Relaxed structures from a DFT study of OCHC(O)O adsorbed on Cu(111)

They can include metastable forms and reference structures, such as a clean host or a free molecule. Learned potentials proposed many of the starting structures, and made any amorphous part.

A slab (C2Cu64HO3), relaxed in rev-vdW-DF2 with the first 32 atoms held:
70
Lattice="10.2041 0 0 -5.102 8.837 0 0 0 25" pbc="T T F"
Cu 1.276 0.736 6
Cu 3.826 0.736 6
Cu 6.378 0.736 6
Cu 8.929 0.736 6
Cu 0 2.946 6
Cu 2.551 2.946 6
Cu 5.102 2.946 6
Cu 7.653 2.946 6
Cu -1.276 5.155 6
Cu 1.275 5.155 6
Cu 3.826 5.155 6
Cu 6.378 5.155 6
Cu -2.551 7.364 6
Cu 0 7.364 6
Cu 2.551 7.364 6
Cu 5.102 7.364 6
Cu 0 0 8.083
Cu 2.551 0 8.083
Cu 5.102 0 8.083
Cu 7.653 0 8.083
Cu -1.276 2.209 8.083
Cu 1.275 2.209 8.083
Cu 3.826 2.209 8.083
Cu 6.378 2.209 8.083
Cu -2.551 4.418 8.083
Cu 0 4.418 8.083
Cu 2.551 4.418 8.083
Cu 5.102 4.418 8.083
Cu -3.827 6.628 8.083
Cu -1.276 6.628 8.083
Cu 1.276 6.628 8.083
Cu 3.826 6.628 8.083
Cu -0.027 1.491 10.141
Cu 2.521 1.492 10.136
Cu 5.07 1.491 10.141
Cu 7.624 1.492 10.145
Cu -1.303 3.703 10.144
Cu 6.348 3.702 10.145
Cu -2.581 5.914 10.135
Cu -3.856 8.117 10.139
Cu -1.306 8.117 10.139
Cu 1.245 8.116 10.138
Cu 3.799 8.116 10.139
Cu 1.245 3.721 10.17
Cu 3.796 3.719 10.168
Cu -0.008 5.901 10.174
Cu 2.521 5.895 10.192
Cu 5.051 5.901 10.175
Cu 1.24 0.757 12.203
Cu 3.79 0.757 12.202
Cu 6.341 0.764 12.205
Cu 8.895 0.765 12.206
Cu -0.051 2.95 12.19
Cu 2.515 2.931 12.17
Cu 5.084 2.948 12.189
Cu 7.619 2.964 12.206
Cu -1.333 5.176 12.188
Cu 6.367 5.177 12.189
Cu -2.587 7.39 12.199
Cu -0.046 7.412 12.189
Cu 2.516 7.432 12.167
Cu 5.079 7.412 12.189
Cu 1.216 5.176 12.31
Cu 3.819 5.176 12.301
O 1.387 5.224 14.302
O 3.66 5.181 14.286
C 2.532 5.215 14.851
C 2.497 5.255 16.395
H 1.463 5.278 16.81
O 3.49 5.263 17.075

A slab (C2Cu64HO3), relaxed in rev-vdW-DF2 with the first 32 atoms held:
70
Lattice="10.2041 0 0 -5.102 8.837 0 0 0 25" pbc="T T F"
Cu 1.276 0.736 6
Cu 3.826 0.736 6
Cu 6.378 0.736 6
Cu 8.929 0.736 6
Cu 0 2.946 6
Cu 2.551 2.946 6
Cu 5.102 2.946 6
Cu 7.653 2.946 6
Cu -1.276 5.155 6
Cu 1.275 5.155 6
Cu 3.826 5.155 6
Cu 6.378 5.155 6
Cu -2.551 7.364 6
Cu 0 7.364 6
Cu 2.551 7.364 6
Cu 5.102 7.364 6
Cu 0 0 8.083
Cu 2.551 0 8.083
Cu 5.102 0 8.083
Cu 7.653 0 8.083
Cu -1.276 2.209 8.083
Cu 1.275 2.209 8.083
Cu 3.826 2.209 8.083
Cu 6.378 2.209 8.083
Cu -2.551 4.418 8.083
Cu 0 4.418 8.083
Cu 2.551 4.418 8.083
Cu 5.102 4.418 8.083
Cu -3.827 6.628 8.083
Cu -1.276 6.628 8.083
Cu 1.276 6.628 8.083
Cu 3.826 6.628 8.083
Cu 2.52 1.492 10.141
Cu 5.074 1.492 10.138
Cu 1.245 3.699 10.136
Cu 3.798 3.701 10.139
Cu -2.582 5.905 10.144
Cu -0.029 5.906 10.141
Cu 2.523 5.909 10.139
Cu 5.069 5.906 10.135
Cu -3.858 8.117 10.145
Cu -1.306 8.117 10.145
Cu 1.249 8.117 10.14
Cu -0.046 1.481 10.167
Cu 7.636 1.498 10.193
Cu -1.324 3.689 10.169
Cu 6.366 3.684 10.175
Cu 3.793 8.141 10.175
Cu 6.304 0.734 12.169
Cu 1.267 0.752 12.188
Cu 3.786 0.754 12.205
Cu -0.003 2.985 12.167
Cu 2.517 2.968 12.202
Cu 5.039 2.962 12.189
Cu -1.303 5.198 12.189
Cu 1.242 5.176 12.203
Cu 3.788 5.173 12.199
Cu 6.331 5.195 12.188
Cu -2.583 7.384 12.206
Cu -0.04 7.38 12.207
Cu 2.5 7.362 12.19
Cu 5.079 7.362 12.189
Cu 8.908 0.733 12.301
Cu 7.606 2.987 12.31
O 8.865 0.892 14.285
O 7.686 2.836 14.302
C 8.287 1.861 14.851
C 8.294 1.905 16.395
H 7.749 2.785 16.811
O 8.836 1.073 17.075

A slab (C2Cu64HO3), relaxed in rev-vdW-DF2 with the first 32 atoms held:
70
Lattice="10.2041 0 0 -5.102 8.837 0 0 0 25" pbc="T T F"
Cu 1.276 0.736 6
Cu 3.826 0.736 6
Cu 6.378 0.736 6
Cu 8.929 0.736 6
Cu 0 2.946 6
Cu 2.551 2.946 6
Cu 5.102 2.946 6
Cu 7.653 2.946 6
Cu -1.276 5.155 6
Cu 1.275 5.155 6
Cu 3.826 5.155 6
Cu 6.378 5.155 6
Cu -2.551 7.364 6
Cu 0 7.364 6
Cu 2.551 7.364 6
Cu 5.102 7.364 6
Cu 0 0 8.083
Cu 2.551 0 8.083
Cu 5.102 0 8.083
Cu 7.653 0 8.083
Cu -1.276 2.209 8.083
Cu 1.275 2.209 8.083
Cu 3.826 2.209 8.083
Cu 6.378 2.209 8.083
Cu -2.551 4.418 8.083
Cu 0 4.418 8.083
Cu 2.551 4.418 8.083
Cu 5.102 4.418 8.083
Cu -3.827 6.628 8.083
Cu -1.276 6.628 8.083
Cu 1.276 6.628 8.083
Cu 3.826 6.628 8.083
Cu -0.032 1.489 10.141
Cu 2.525 1.489 10.133
Cu 5.071 1.494 10.14
Cu 7.616 1.488 10.131
Cu -1.307 3.701 10.139
Cu 1.246 3.701 10.141
Cu -0.032 5.915 10.131
Cu -1.308 8.117 10.134
Cu 1.244 8.117 10.132
Cu 3.797 3.711 10.156
Cu 6.344 3.714 10.156
Cu -2.599 5.901 10.16
Cu 2.534 5.902 10.16
Cu 5.069 5.912 10.238
Cu -3.87 8.112 10.161
Cu 3.807 8.109 10.161
Cu 1.25 0.785 12.182
Cu 3.791 0.753 12.198
Cu 6.337 0.753 12.197
Cu 8.876 0.784 12.181
Cu 2.493 2.944 12.184
Cu 5.063 2.935 12.181
Cu 7.635 2.942 12.181
Cu -0.038 2.967 12.203
Cu -1.284 5.175 12.185
Cu 1.205 5.176 12.186
Cu -2.565 7.399 12.177
Cu -0.039 7.39 12.198
Cu 2.488 7.399 12.177
Cu 3.723 5.145 12.258
Cu 6.405 5.146 12.261
Cu 5.065 7.451 12.287
O 3.907 4.991 14.34
O 6.189 4.97 14.333
O 5.073 7.771 14.504
C 5.053 5.43 14.642
C 5.065 6.803 15.267
H 5.064 6.946 16.367

A slab (C2Cu64HO3), relaxed in rev-vdW-DF2 with the first 32 atoms held:
70
Lattice="10.2041 0 0 -5.102 8.837 0 0 0 25" pbc="T T F"
Cu 1.276 0.736 6
Cu 3.826 0.736 6
Cu 6.378 0.736 6
Cu 8.929 0.736 6
Cu 0 2.946 6
Cu 2.551 2.946 6
Cu 5.102 2.946 6
Cu 7.653 2.946 6
Cu -1.276 5.155 6
Cu 1.275 5.155 6
Cu 3.826 5.155 6
Cu 6.378 5.155 6
Cu -2.551 7.364 6
Cu 0 7.364 6
Cu 2.551 7.364 6
Cu 5.102 7.364 6
Cu 0 0 8.083
Cu 2.551 0 8.083
Cu 5.102 0 8.083
Cu 7.653 0 8.083
Cu -1.276 2.209 8.083
Cu 1.275 2.209 8.083
Cu 3.826 2.209 8.083
Cu 6.378 2.209 8.083
Cu -2.551 4.418 8.083
Cu 0 4.418 8.083
Cu 2.551 4.418 8.083
Cu 5.102 4.418 8.083
Cu -3.827 6.628 8.083
Cu -1.276 6.628 8.083
Cu 1.276 6.628 8.083
Cu 3.826 6.628 8.083
Cu 5.072 1.487 10.139
Cu 7.623 1.491 10.146
Cu 6.352 3.703 10.135
Cu -2.585 5.909 10.132
Cu -0.023 5.905 10.15
Cu -3.857 8.113 10.131
Cu -1.311 8.113 10.134
Cu 1.245 8.117 10.14
Cu 3.802 8.118 10.139
Cu -0.028 1.508 10.178
Cu 2.521 1.497 10.152
Cu -1.286 3.691 10.174
Cu 1.242 3.696 10.173
Cu 3.792 3.706 10.16
Cu 2.528 5.899 10.161
Cu 5.056 5.9 10.171
Cu 1.242 0.717 12.188
Cu 3.805 0.735 12.198
Cu 8.88 0.747 12.197
Cu 6.34 0.755 12.211
Cu 2.53 2.876 12.19
Cu 5.099 2.947 12.178
Cu 7.603 2.964 12.198
Cu -1.341 5.197 12.19
Cu 1.177 5.235 12.187
Cu 6.354 5.173 12.203
Cu -2.59 7.382 12.205
Cu -0.05 7.405 12.202
Cu 2.517 7.419 12.181
Cu 5.074 7.396 12.203
Cu -0.051 2.953 12.31
Cu 3.847 5.214 12.264
O 2.438 4.37 13.654
O 0.111 3.029 14.429
C 2.164 4.259 14.947
C 0.887 3.489 15.261
O 2.819 4.714 15.868
H 0.684 3.373 16.344

A slab (C2Cu64HO3), relaxed in rev-vdW-DF2 with the first 32 atoms held:
70
Lattice="10.2041 0 0 -5.102 8.837 0 0 0 25" pbc="T T F"
Cu 1.276 0.736 6
Cu 3.826 0.736 6
Cu 6.378 0.736 6
Cu 8.929 0.736 6
Cu 0 2.946 6
Cu 2.551 2.946 6
Cu 5.102 2.946 6
Cu 7.653 2.946 6
Cu -1.276 5.155 6
Cu 1.275 5.155 6
Cu 3.826 5.155 6
Cu 6.378 5.155 6
Cu -2.551 7.364 6
Cu 0 7.364 6
Cu 2.551 7.364 6
Cu 5.102 7.364 6
Cu 0 0 8.083
Cu 2.551 0 8.083
Cu 5.102 0 8.083
Cu 7.653 0 8.083
Cu -1.276 2.209 8.083
Cu 1.275 2.209 8.083
Cu 3.826 2.209 8.083
Cu 6.378 2.209 8.083
Cu -2.551 4.418 8.083
Cu 0 4.418 8.083
Cu 2.551 4.418 8.083
Cu 5.102 4.418 8.083
Cu -3.827 6.628 8.083
Cu -1.276 6.628 8.083
Cu 1.276 6.628 8.083
Cu 3.826 6.628 8.083
Cu -0.03 1.48 10.141
Cu 5.067 1.485 10.131
Cu 7.627 1.48 10.145
Cu -1.302 3.699 10.138
Cu 3.787 3.685 10.125
Cu 6.349 3.701 10.135
Cu -2.572 5.915 10.14
Cu 5.083 5.927 10.142
Cu -1.311 8.123 10.127
Cu 1.255 8.111 10.142
Cu 2.512 1.513 10.173
Cu 1.257 3.704 10.183
Cu 0.001 5.894 10.178
Cu 2.524 5.907 10.18
Cu -3.875 8.11 10.175
Cu 3.804 8.093 10.204
Cu 3.894 5.115 12.105
Cu 1.24 0.76 12.206
Cu 3.786 0.762 12.2
Cu 6.317 0.789 12.186
Cu 8.889 0.77 12.203
Cu -0.076 2.938 12.178
Cu 5.093 2.943 12.176
Cu 7.621 2.959 12.204
Cu -1.321 5.168 12.202
Cu 6.395 5.152 12.19
Cu -2.563 7.39 12.195
Cu -0.086 7.398 12.181
Cu 2.423 7.445 12.21
Cu 2.491 2.937 12.3
Cu 1.188 5.161 12.305
Cu 5.139 7.397 12.338
O 2.23 4.334 13.946
C 3.419 4.877 14.136
O 2.528 7.092 14.148
C 3.591 6.374 14.208
O 4.782 6.847 14.283
H 4.183 4.274 14.652
